Triclinic KSnSe3 from first principles

KSnSe3 was derived from KSnS3 (P-1; itself a constructed crystal) by replacing S by Se.

We optimised the atoms and lattice with plane-wave r2SCAN in our DFT code, keeping the symmetry. We then ran the hybrid HSE06 (VASP) on the result. For comparison we relaxed it with PBEsol (our DFT code).

Computing times, on virtual CPUs of a shared Intel Xeon server
Method | k-points | One run
r2SCAN (our DFT code) | 5×5×4 | 4 min on 2 CPUs
PBEsol (our DFT code) | 5×5×4 | 2.2 min on 1 CPU
r2SCAN+D3(BJ) (our DFT code) | 5×5×4 | 1.9 min on 1 CPU
DD-r2SCANH (VASP) | 3×3×2 | not given
HSE06 (VASP) | 3×3×2 | not given
One run is the wall time to compute the 10-atom cell from scratch, at fixed geometry with those k-points, plus any analysis of its bands, orbitals and charges, which differs between methods. One run of DD-r2SCANH (VASP) leaves out the run for its permittivity.

data_KSnSe3
_symmetry_space_group_name_H-M 'P-1'
_symmetry_Int_Tables_number 2
_cell_length_a 6.991
_cell_length_b 7.056
_cell_length_c 8.11
_cell_angle_alpha 114.99
_cell_angle_beta 99.31
_cell_angle_gamma 108.71
loop_
_atom_site_label
_atom_site_fract_x
_atom_site_fract_y
_atom_site_fract_z
Se1 0.4307 0.0108 0.6286
Se2 0.0122 0.4702 0.7623
Se3 0.3798 0.261 0.064
K1 0.1088 0.142 0.3423
Sn1 0.295 0.5879 0.0747

Property | Method and value
Band gap (eV) | r2SCAN gives 1.24, HSE06 gives 1.80, PBEsol gives 0.81
Formation energy (eV/atom) | r2SCAN gives −0.759, PBEsol gives −0.625
Volume per atom (Å³) | r2SCAN gives 32.22, PBEsol gives 31.03
Mean static permittivity | r2SCAN gives 11.6
Bulk modulus (GPa) | PBEsol gives 17
Harmonic-mean electron mass (m_e) | r2SCAN gives 0.546, PBEsol gives 0.471

In r2SCAN the gap is indirect; the valence edge is mainly Se p; the conduction edge is mainly Se p and Sn s. The hybrid HSE06 in our DFT code has no result, as it relaxes the crystal to another structure. The machine-learned potential PET-OMat-S has no result, as it relaxes the crystal to another structure.

At 0 K, r2SCAN finds no imaginary vibration at the zone centre.